Relaxed surfaces of NbNi4 (Imma)

Miller indices refer to the conventional cell with roughly a = 3.8 Å, b = 5.1 Å, c = 12.4 Å. A slab's termination, or an adsorbate's site, needn't be the most stable one. Unless it was free, the lattice is the bulk crystal's, which may come from another functional.

A (001) slab (4 Nb and 16 Ni atoms), relaxed in RPBE:
20
Lattice="3.8615 0 0 0 5.1509 0 0 0 25.9089" pbc="T T F"
Ni 0 2.595 7.399
Ni 0 5.131 7.399
Nb 1.931 1.288 8.449
Ni 1.931 3.863 8.605
Ni 0 2.588 9.826
Ni 0 5.138 9.826
Ni 1.931 1.288 11.122
Nb 1.931 3.863 11.239
Ni 0 0.078 12.259
Ni 0 2.497 12.259
Ni 1.931 0.078 13.65
Ni 1.931 2.497 13.65
Nb 0 3.863 14.669
Ni 0 1.288 14.787
Ni 1.931 2.588 16.083
Ni 1.931 5.138 16.083
Ni 0 3.863 17.304
Nb 0 1.288 17.46
Ni 1.931 2.595 18.51
Ni 1.931 5.131 18.51

A (001) slab with CO added as an adsorbate (1 C, 8 Nb, 32 Ni and 1 O atoms), relaxed in RPBE with the first 28 atoms held:
42
Lattice="3.8615 5.1509 0 -3.8615 5.1509 0 0 0 25.9089" pbc="T T F"
Ni 0 2.595 6.149
Ni 0 5.131 6.149
Ni 0 7.746 6.149
Ni 0 10.282 6.149
Nb -1.931 6.439 7.199
Nb 1.931 6.439 7.199
Ni -1.931 3.863 7.355
Ni 1.931 3.863 7.355
Ni 0 2.588 8.576
Ni 0 5.138 8.576
Ni 0 7.739 8.576
Ni 0 10.289 8.576
Ni -1.931 6.439 9.872
Ni 1.931 6.439 9.872
Nb -1.931 3.863 9.989
Nb 1.931 3.863 9.989
Ni 0 0.078 11.009
Ni 0 2.497 11.009
Ni 0 5.229 11.009
Ni 0 7.648 11.009
Ni -1.931 5.229 12.4
Ni 1.931 5.229 12.4
Ni -1.931 7.648 12.4
Ni 1.931 7.648 12.4
Nb 0 3.863 13.419
Nb 0 9.014 13.419
Ni 0 1.288 13.537
Ni 0 6.439 13.537
Ni -1.931 2.594 14.822
Ni 1.931 2.577 14.829
Ni -1.931 5.149 14.829
Ni 1.931 5.132 14.822
Ni 0 3.863 16.076
Ni 0 9.014 16.076
Nb -0.04 1.288 16.19
Nb 0.04 6.439 16.19
Ni -1.931 2.621 17.251
Ni 1.931 5.106 17.251
Ni -1.93 5.166 17.325
Ni -1.93 7.711 17.325
C -1.921 6.439 18.731
O -1.915 6.439 19.91

A (001) slab with CO added as an adsorbate (1 C, 8 Nb, 32 Ni and 1 O atoms), relaxed in RPBE with the first 28 atoms held:
42
Lattice="3.8615 5.1509 0 -3.8615 5.1509 0 0 0 25.9089" pbc="T T F"
Ni 0 2.595 6.149
Ni 0 5.131 6.149
Ni 0 7.746 6.149
Ni 0 10.282 6.149
Nb -1.931 6.439 7.199
Nb 1.931 6.439 7.199
Ni -1.931 3.863 7.355
Ni 1.931 3.863 7.355
Ni 0 2.588 8.576
Ni 0 5.138 8.576
Ni 0 7.739 8.576
Ni 0 10.289 8.576
Ni -1.931 6.439 9.872
Ni 1.931 6.439 9.872
Nb -1.931 3.863 9.989
Nb 1.931 3.863 9.989
Ni 0 0.078 11.009
Ni 0 2.497 11.009
Ni 0 5.229 11.009
Ni 0 7.648 11.009
Ni -1.931 5.229 12.4
Ni 1.931 5.229 12.4
Ni -1.931 7.648 12.4
Ni 1.931 7.648 12.4
Nb 0 3.863 13.419
Nb 0 9.014 13.419
Ni 0 1.288 13.537
Ni 0 6.439 13.537
Ni -1.931 2.591 14.825
Ni -1.931 5.141 14.82
Ni 1.931 5.127 14.829
Ni -1.931 7.722 14.853
Ni -0.009 3.867 16.046
Ni 0.009 9.018 16.046
Nb -0.035 1.29 16.199
Nb 0.035 6.441 16.199
Ni -1.931 5.163 17.224
Ni -1.931 2.612 17.26
Ni 1.931 2.651 17.3
Ni 1.931 5.133 17.272
C 1.931 2.619 19.063
O -1.931 7.705 20.221

A (105) slab (12 Nb and 48 Ni atoms), relaxed in r2SCAN:
60
Lattice="5.0607 0 0 -2.5303 11.2948 0 0 0 25.3407" pbc="T T F"
Ni -0.026 9.505 7.403
Ni 2.556 9.505 7.403
Ni 0.033 0.577 7.464
Ni 2.497 0.577 7.464
Ni 1.265 2.743 7.591
Nb 3.796 2.71 7.593
Ni 0.008 4.937 7.604
Ni 2.522 4.937 7.604
Ni -1.265 7.303 7.76
Nb 1.265 7.383 7.765
Nb 1.265 10.744 9.309
Ni -1.265 10.801 9.536
Ni 0.008 1.746 9.581
Ni 2.522 1.746 9.581
Ni -0.072 6.273 9.586
Ni 2.602 6.273 9.586
Ni -0.081 8.62 9.592
Ni 2.611 8.62 9.592
Nb 1.265 4.131 9.659
Ni 3.796 4.071 9.716
Nb 1.265 7.539 11.536
Ni -0.079 3.041 11.594
Ni 2.609 3.041 11.594
Ni -1.265 7.588 11.585
Ni 0.004 9.871 11.615
Ni 2.526 9.871 11.615
Ni 3.796 0.838 11.652
Ni -0.084 5.373 11.722
Ni 2.614 5.373 11.722
Nb 1.265 0.899 11.77
Nb 1.265 4.337 13.57
Ni 0.084 11.159 13.619
Ni 2.446 11.159 13.619
Ni -0.079 2.195 13.747
Ni 2.609 2.195 13.747
Ni 3.796 4.399 13.688
Ni -0.004 6.66 13.726
Ni 2.535 6.66 13.726
Ni 1.265 8.944 13.756
Nb -1.265 8.992 13.805
Ni 3.796 1.166 15.625
Nb 1.265 1.106 15.681
Ni 0.081 7.911 15.749
Ni 2.45 7.911 15.749
Ni 0.008 3.49 15.76
Ni 2.522 3.49 15.76
Ni 1.265 5.73 15.804
Ni 0.072 10.258 15.754
Ni 2.458 10.258 15.754
Nb -1.265 5.787 16.032
Nb -1.265 9.148 17.576
Ni 1.265 9.228 17.581
Ni 0.008 0.299 17.737
Ni 2.522 0.299 17.737
Ni 1.265 2.494 17.749
Nb 3.796 2.527 17.748
Ni 0.033 4.66 17.877
Ni 2.497 4.66 17.877
Ni 0.026 7.026 17.938
Ni 2.505 7.026 17.938

A (100) slab (12 Nb and 48 Ni atoms), relaxed in r2SCAN:
60
Lattice="5.0607 0 0 0 12.2786 0 0 0 24.2605" pbc="T T F"
Ni 0.043 2.513 7.286
Ni 2.488 2.513 7.286
Ni 2.573 9.766 7.286
Ni 5.018 9.766 7.286
Ni 0 0 7.53
Ni 2.53 0 7.53
Nb 3.796 4.778 7.468
Nb 1.265 7.5 7.468
Ni 1.265 4.854 7.587
Ni 3.796 7.424 7.587
Nb 3.796 1.378 9.16
Nb 1.265 10.9 9.16
Ni 1.265 1.368 9.27
Ni 0.059 3.721 9.301
Ni 2.471 3.721 9.301
Ni 0 6.139 9.304
Ni 2.53 6.139 9.304
Ni 2.59 8.557 9.301
Ni 5.001 8.557 9.301
Ni 3.796 10.91 9.27
Ni 0 0 11.139
Ni 2.53 0 11.139
Ni 0.079 2.382 11.186
Ni 2.451 2.382 11.186
Nb 3.796 4.776 11.22
Ni 1.265 4.851 11.183
Ni 3.796 7.428 11.183
Nb 1.265 7.503 11.22
Ni 2.61 9.896 11.186
Ni 4.982 9.896 11.186
Nb 3.796 1.364 13.04
Nb 1.265 10.915 13.04
Ni 1.265 1.289 13.077
Ni 0.079 3.757 13.074
Ni 2.451 3.757 13.074
Ni 0 6.139 13.122
Ni 2.53 6.139 13.122
Ni 2.61 8.522 13.074
Ni 4.982 8.522 13.074
Ni 3.796 10.99 13.077
Ni 0 0 14.956
Ni 2.53 0 14.956
Ni 0.059 2.418 14.96
Ni 2.471 2.418 14.96
Ni 1.265 4.771 14.991
Ni 3.796 7.508 14.991
Ni 2.59 9.861 14.96
Ni 5.001 9.861 14.96
Nb 3.796 4.761 15.1
Nb 1.265 7.518 15.1
Ni 1.265 1.285 16.674
Ni 0 6.139 16.73
Ni 2.53 6.139 16.73
Ni 3.796 10.994 16.674
Nb 3.796 1.361 16.793
Nb 1.265 10.918 16.793
Ni 0.043 3.626 16.974
Ni 2.488 3.626 16.974
Ni 2.573 8.652 16.974
Ni 5.018 8.652 16.974

A (001) slab (6 Nb and 24 Ni atoms), relaxed in r2SCAN:
30
Lattice="3.7922 0 0 0 5.0607 0 0 0 31.8348" pbc="T T F"
Ni 0 2.567 7.414
Ni 0 5.024 7.414
Nb 1.896 1.265 8.421
Ni 1.896 3.796 8.581
Ni 0 2.543 9.785
Ni 0 5.048 9.785
Ni 1.896 1.265 11.058
Nb 1.896 3.796 11.172
Ni 0 0.09 12.17
Ni 0 2.441 12.17
Ni 1.896 0.084 13.531
Ni 1.896 2.446 13.531
Nb 0 3.796 14.543
Ni 0 1.265 14.648
Ni 1.896 0 15.917
Ni 1.896 2.53 15.917
Ni 0 3.796 17.186
Nb 0 1.265 17.292
Ni 1.896 2.614 18.304
Ni 1.896 4.977 18.304
Ni 0 2.62 19.665
Ni 0 4.971 19.665
Nb 1.896 1.265 20.663
Ni 1.896 3.796 20.776
Ni 0 0.012 22.05
Ni 0 2.518 22.05
Ni 1.896 1.265 23.254
Nb 1.896 3.796 23.414
Ni 0 0.037 24.421
Ni 0 2.494 24.421

A (121) slab (10 Nb and 40 Ni atoms), relaxed in r2SCAN:
50
Lattice="6.9057 0 0 -2.9689 8.2241 0 0 0 24.0269" pbc="T T F"
Ni -1.015 4.048 7.357
Ni 0.808 8.058 7.594
Ni 0.981 5.585 7.743
Nb 5.752 1.573 7.772
Ni -1.595 6.275 7.874
Ni 3.037 7.159 7.92
Ni 1.088 3.055 7.955
Ni 1.235 0.498 8.077
Ni 3.195 1.999 8.236
Nb 3.441 4.566 8.211
Ni -0.038 7.019 9.48
Nb -0.149 4.488 9.621
Ni 4.891 0.369 9.749
Ni 4.818 2.833 9.671
Ni 0.102 1.851 9.943
Ni 2.096 5.989 9.956
Nb -2.59 7.435 10.028
Ni 2.314 0.93 10.248
Ni 2.251 3.405 10.162
Ni 4.155 4.907 10.521
Ni 3.99 1.819 11.629
Ni -0.957 5.877 11.601
Ni -0.951 3.349 11.814
Nb 0.919 7.533 11.804
Ni 6.093 0.772 12.013
Ni 1.155 4.884 12.013
Nb 1.392 2.236 12.223
Ni 3.262 6.42 12.213
Ni 3.267 3.892 12.426
Ni -1.679 7.95 12.398
Ni 5.061 4.861 13.506
Ni 2.966 0.614 13.779
Ni 0.059 6.364 13.865
Nb 4.901 2.334 13.999
Ni 0.215 3.78 14.071
Ni 2.208 7.918 14.084
Ni 0.389 1.176 14.278
Nb 2.459 5.281 14.406
Ni 4.398 6.936 14.356
Ni 2.349 2.75 14.546
Nb -1.13 5.203 15.816
Ni -0.884 7.77 15.791
Ni 4.044 1.047 15.95
Ni -0.727 2.609 16.107
Ni 1.223 6.714 16.072
Ni 3.905 3.494 16.153
Ni 1.33 4.184 16.284
Nb 3.464 8.196 16.255
Ni 1.503 1.711 16.433
Ni 3.326 5.721 16.67

A (011) slab (12 Nb and 48 Ni atoms), relaxed in r2SCAN:
60
Lattice="6.9057 0 0 -2.0825 7.2929 0 0 0 28.8166" pbc="T T F"
Ni 3.88 7.021 7.617
Ni 1.54 6.348 7.923
Ni 0.006 1.961 8.233
Ni -1.047 5.62 8.215
Ni 2.727 2.749 8.365
Ni 0.881 4.207 8.549
Ni 1.946 0.536 8.577
Nb 4.507 1.114 9.128
Nb 3.36 5.072 9.134
Ni 5.745 3.616 9.657
Ni 4.788 7.271 9.802
Nb 1.125 2.321 10.311
Nb 0.154 5.931 10.276
Ni 3.737 3.04 10.704
Ni 2.728 6.692 10.893
Ni 3.058 0.877 11.254
Ni 2.03 4.517 11.285
Ni 5.699 1.639 11.379
Ni 4.694 5.269 11.366
Ni -0.138 3.909 12.035
Ni 0.927 0.26 12.06
Ni 1.992 2.538 12.749
Ni 0.944 6.187 12.76
Ni 4.62 3.294 12.881
Ni 3.641 6.953 12.987
Ni 3.951 1.124 13.42
Ni 2.906 4.777 13.434
Nb -1.366 5.502 13.746
Nb -0.338 1.899 13.752
Ni 1.851 0.531 14.409
Ni 0.817 4.174 14.408
Nb 3.006 2.807 15.065
Nb 1.951 6.497 15.071
Ni 5.622 3.581 15.397
Ni 4.585 7.221 15.383
Ni 3.849 5.045 15.83
Ni 4.953 1.412 15.935
Ni 0.676 2.168 16.068
Ni -0.359 5.812 16.056
Ni 2.806 0.796 16.782
Ni 1.741 4.446 16.757
Ni 3.875 3.066 17.438
Ni 0.637 0.188 17.531
Ni 2.796 6.73 17.451
Ni -0.391 3.828 17.563
Ni 4.763 5.307 17.924
Ni 5.836 1.665 18.113
Nb 1.542 2.384 18.506
Nb 0.431 6.067 18.54
Ni 2.703 4.727 19.015
Ni 3.828 1.089 19.159
Nb 5.067 3.592 19.689
Nb 4.13 6.927 19.683
Ni 0.721 4.17 20.24
Ni 1.786 0.499 20.267
Ni -0.059 1.956 20.451
Ni 2.661 2.745 20.583
Ni 1.632 6.379 20.601
Ni -0.955 5.65 20.894
Ni 3.611 4.978 21.199

A (103) slab (8 Nb and 32 Ni atoms), relaxed in r2SCAN:
40
Lattice="5.0607 0 0 -2.5303 8.3695 0 0 0 25.4424" pbc="T T F"
Ni 0.017 1.946 7.424
Ni 2.513 1.946 7.424
Ni -1.265 8.195 8.213
Nb 1.265 8.268 8.203
Ni 0.012 5.795 8.592
Ni 2.519 5.795 8.592
Nb 3.796 3.571 8.969
Ni 1.265 3.588 9.078
Ni 0.077 1.511 9.689
Ni 2.454 1.511 9.689
Ni -0.072 7.571 10.2
Ni 2.602 7.571 10.2
Nb 1.265 5.501 10.774
Ni -1.265 5.467 10.854
Ni -0.012 3.236 11.329
Ni 2.542 3.236 11.329
Nb 3.796 0.926 11.8
Ni 1.265 0.993 11.831
Ni -0.071 7.244 12.492
Ni 2.601 7.244 12.492
Ni -0.071 4.977 12.95
Ni 2.601 4.977 12.95
Nb 1.265 2.926 13.642
Ni 3.796 2.859 13.612
Ni 0.012 0.616 14.114
Ni 2.518 0.616 14.114
Ni -1.265 6.754 14.589
Nb 1.265 6.72 14.668
Ni -0.072 4.65 15.242
Ni 2.602 4.65 15.242
Ni -0.077 2.341 15.753
Ni 2.607 2.341 15.753
Ni 3.796 0.264 16.364
Nb 1.265 0.281 16.473
Ni 0.012 6.426 16.851
Ni 2.519 6.426 16.851
Nb 1.265 3.954 17.239
Ni 3.796 4.027 17.229
Ni -0.017 1.906 18.019
Ni 2.548 1.906 18.019
